Relaxed structures: Pm-3m KZnF3(100) on I4/mmm Ba2ZrO4(001)

1 cell of KZnF3(100) on 1 of Ba2ZrO4(001), with [001] along [010]; the film is strained by +3.6% and +3.6% in the plane and −2.2% along its normal. The learned potential PET-MAD placed the film on the substrate, for up to three pairs of terminations. DFT then relaxed up to 6 Å on each side of the interface, with the rest of the substrate held and the rest of the film rigid, and the same atoms of each slab alone.

The interface (6 Ba, 15 F, 5 K, 12 O, 5 Zn and 3 Zr atoms), relaxed in r2SCAN+rVV10:
46
Lattice="4.1816 0 0 0 4.1816 0 0 0 50.4" pbc="T T F"
O 4.17 0.004 6.593
Ba 2.094 2.093 6.711
Zr 4.179 0.002 8.657
O 4.175 2.093 8.663
O 2.086 4.179 8.66
Ba 2.088 2.091 10.665
O 4.176 0.008 10.807
O 2.091 2.091 13.27
Ba 0 0 13.406
O 2.091 0 15.389
O 0 2.091 15.389
Zr 2.091 2.091 15.389
Ba 0 0 17.371
O 2.091 2.091 17.507
O 0.004 4.178 19.981
Ba 2.093 2.09 20.128
O 0.004 2.088 22.101
Zr 0.003 4.179 22.081
O 2.095 4.178 22.1
Ba 2.095 2.09 24.182
O 0.004 4.179 24.172
Zn 0.005 4.18 26.083
F 0.005 2.09 26.199
F 2.096 4.179 26.199
F 0.005 4.18 28.076
K 2.099 2.086 28.154
Zn 0.007 4.179 30.038
F 0.007 2.089 30.054
F 2.098 4.179 30.054
K 2.099 2.089 32.006
F 0.008 4.18 32.006
F 0.008 2.089 33.978
Zn 0.008 4.18 33.978
F 2.099 4.18 33.978
K 2.099 2.089 35.95
F 0.008 4.18 35.95
F 0.008 2.089 37.922
Zn 0.008 4.18 37.922
F 2.099 4.18 37.922
K 2.097 2.084 39.838
F 0.008 4.179 39.89
F 0.006 2.089 41.815
F 2.096 4.178 41.815
Zn 0.004 4.178 41.875
K 2.098 2.086 43.59
F 0.004 4.179 43.815

The strained slab of Pm-3m KZnF3(100) alone (15 F, 5 K and 5 Zn atoms), relaxed in r2SCAN+rVV10:
25
Lattice="4.1816 0 0 0 4.1816 0 0 0 32" pbc="T T F"
F 0.007 2.09 7.129
F 2.098 4.18 7.129
Zn 0.007 4.181 7.194
K 2.1 2.089 9.062
F 0.009 4.18 9.134
F 0.01 2.09 11.088
Zn 0.01 4.18 11.102
F 2.101 4.18 11.088
K 2.103 2.089 13.061
F 0.012 4.18 13.061
F 0.012 2.089 15.033
Zn 0.012 4.18 15.033
F 2.103 4.18 15.033
K 2.103 2.089 17.005
F 0.012 4.18 17.005
F 0.012 2.089 18.977
Zn 0.012 4.18 18.977
F 2.103 4.18 18.977
K 2.1 2.084 20.893
F 0.012 4.179 20.945
F 0.01 2.089 22.87
Zn 0.008 4.179 22.93
F 2.099 4.178 22.87
K 2.102 2.087 24.646
F 0.008 4.18 24.87

The interface (6 Ba, 15 F, 5 K, 12 O, 5 Zn and 3 Zr atoms), relaxed in r2SCAN+rVV10:
46
Lattice="4.1816 0 0 0 4.1816 0 0 0 51.2" pbc="T T F"
O 4.17 0.004 6.668
Ba 2.094 2.093 6.786
Zr 4.179 0.002 8.732
O 4.175 2.093 8.738
O 2.086 4.179 8.735
Ba 2.088 2.091 10.741
O 4.176 0.008 10.882
O 2.091 2.091 13.345
Ba 0 0 13.481
O 2.091 0 15.464
O 0 2.091 15.464
Zr 2.091 2.091 15.464
Ba 0 0 17.446
O 2.091 2.091 17.582
O 0.001 0 20.06
Ba 2.092 2.088 20.189
O 0.002 2.089 22.187
Zr 0.001 4.179 22.192
O 2.092 4.178 22.187
Ba 2.091 2.084 24.138
O 0.002 0.003 24.284
F 2.088 2.087 26.784
K 4.177 4.177 26.955
Zn 2.087 2.086 28.741
F 4.178 2.086 28.779
F 2.086 4.178 28.779
F 2.087 2.087 30.716
K 0 4.176 30.742
Zn 2.088 2.087 32.679
F 4.179 2.087 32.679
F 2.088 4.178 32.679
F 2.088 2.087 34.651
K 4.179 4.178 34.651
Zn 2.088 2.087 36.623
F 4.179 2.087 36.623
F 2.088 4.178 36.623
F 2.088 2.087 38.596
K 4.179 4.178 38.596
Zn 2.084 2.088 40.559
F 4.175 2.087 40.561
F 2.084 4.179 40.559
F 2.084 2.086 42.524
K 4.173 4.178 42.601
Zn 2.079 2.089 44.477
F 4.171 2.087 44.523
F 2.081 4.181 44.525

The strained slab of Pm-3m KZnF3(100) alone (15 F, 5 K and 5 Zn atoms), relaxed in r2SCAN+rVV10:
25
Lattice="4.1816 0 0 0 4.1816 0 0 0 32" pbc="T T F"
F 2.086 2.089 7.132
K 4.176 4.177 7.356
Zn 2.085 2.088 9.071
F 4.177 2.086 9.129
F 2.086 4.18 9.129
F 2.088 2.087 11.054
K 4.18 4.178 11.107
Zn 2.089 2.09 13.022
F 4.18 2.09 13.022
F 2.089 4.18 13.022
F 2.089 2.09 14.994
K 4.18 4.18 14.994
Zn 2.089 2.09 16.966
F 4.18 2.09 16.966
F 2.089 4.18 16.966
F 2.089 2.09 18.938
K 4.18 4.18 18.938
Zn 2.085 2.09 20.901
F 4.176 2.089 20.904
F 2.085 4.181 20.901
F 2.085 2.088 22.866
K 4.174 4.18 22.944
Zn 2.08 2.091 24.819
F 2.082 0.002 24.868
F 4.172 2.089 24.866
